Relaxed point defects in GeCd2Te4 (I-4)

Each is one defect in a periodic cell, named by the atoms that it adds and removes. Nearby atoms may have rearranged, and its site needn't be the most stable one. Unless it was free, the lattice is the bulk crystal's, which may come from another functional.

One interstitial Cu atom (Cd16CuGe8Te32), relaxed in r2SCAN+rVV10 with the lattice free:
57
Lattice="-12.3723 0 0 0 -12.3723 0 18.5584 18.5584 12.1297" pbc="T T T"
Ge -0.014 -12.329 0.001
Cd -9.279 -9.296 0.012
Ge -12.35 -6.169 0.009
Ge -6.22 -6.193 0.009
Cd -9.291 -3.065 0.012
Ge -6.184 -0.032 0.001
Te -7.847 -7.434 1.641
Te -1.626 -7.399 1.634
Te -4.572 -4.963 1.634
Te 1.65 -4.927 1.641
Te -1.588 -1.412 1.567
Te -4.61 1.423 1.567
Te -7.814 -1.235 1.657
Te 1.616 1.246 1.657
Cd -6.242 -3.152 2.974
Cu -3.099 0.006 3.049
Cd 0.044 3.163 2.974
Cd 0.059 -3.137 3.125
Cd -6.257 3.148 3.125
Te -1.858 -4.709 4.442
Te -4.34 4.72 4.442
Te 4.341 -4.743 4.458
Te -4.517 -1.506 4.532
Te 1.869 -1.467 4.465
Te -1.681 1.517 4.532
Te 4.305 1.479 4.465
Te 1.834 4.754 4.458
Ge 3.075 3.127 6.09
Ge 9.235 3.09 6.098
Cd -0.028 6.185 6.086
Cd 6.203 6.198 6.086
Ge 3.099 9.257 6.09
Ge 9.312 9.293 6.098
Cd 0.089 -0.049 6.169
Cd 6.086 0.06 6.169
Te 7.635 1.842 7.746
Te 1.477 1.873 7.743
Te 10.881 4.34 7.706
Te 4.725 4.359 7.705
Te 1.45 8.024 7.705
Te 7.666 8.043 7.706
Te 4.698 10.51 7.743
Te 10.912 10.541 7.746
Cd 3.087 6.192 9.089
Cd 9.274 6.192 9.114
Cd 3.087 12.378 9.114
Cd 9.274 12.378 9.139
Te 7.422 4.584 10.522
Te 13.623 4.553 10.483
Te 4.924 7.83 10.483
Te 11.125 7.799 10.522
Te 7.441 10.74 10.524
Te 13.592 10.767 10.486
Te 4.955 13.988 10.486
Te 11.106 14.015 10.524
Cd 15.514 9.379 12.06
Cd 15.405 15.376 12.06
